Relaxed structures from a DFT study of a free-standing 0.81 nm diameter [111] nanowire of RhAl (Pm-3m); 20 atoms per repeat

They can include metastable forms, forms that only their symmetry keeps from distorting, and reference structures, such as a clean host or a free molecule. Many lattices were held, and may come from another functional.

A wire (10 Al and 10 Rh atoms), relaxed in PBEsol:
20
Lattice="5.157 0 0 0 18.3 0 0 -9.15 15.8483" pbc="T F F"
Rh 1.685 4.009 4.915
Al 4.298 3.979 4.867
Al 0.979 6.348 4.853
Rh 3.589 6.321 4.9
Al 0.86 2.685 6.833
Rh 3.438 2.796 6.897
Rh 0.024 5.139 6.948
Al 2.609 5.178 6.88
Rh 1.685 7.464 6.91
Al 4.298 7.521 6.912
Al 2.578 1.629 8.937
Rh 0.034 1.686 8.938
Rh 1.695 4.011 8.9
Al 4.267 3.972 8.968
Rh 3.438 6.354 8.951
Al 0.86 6.465 9.016
Rh 3.287 2.829 10.948
Rh 0.034 5.141 10.933
Al 0.74 2.802 10.995
Al 2.578 5.171 10.981

A wire (10 Al and 10 Rh atoms), relaxed in r2SCAN:
20
Lattice="5.157 0 0 0 18.3 0 0 -9.15 15.8483" pbc="T F F"
Rh 1.679 4.002 4.9
Al 4.293 3.99 4.873
Al 0.986 6.343 4.862
Rh 3.598 6.333 4.879
Al 0.86 2.686 6.834
Rh 3.439 2.792 6.895
Rh 0.023 5.139 6.948
Al 2.611 5.185 6.867
Rh 1.679 7.481 6.908
Al 4.293 7.511 6.905
Al 2.583 1.639 8.943
Rh 0.04 1.669 8.94
Rh 1.696 4.011 8.9
Al 4.267 3.965 8.981
Rh 3.438 6.358 8.954
Al 0.86 6.464 9.014
Rh 0.04 5.149 10.948
Al 0.731 2.807 10.986
Rh 3.276 2.817 10.969
Al 2.583 5.16 10.976
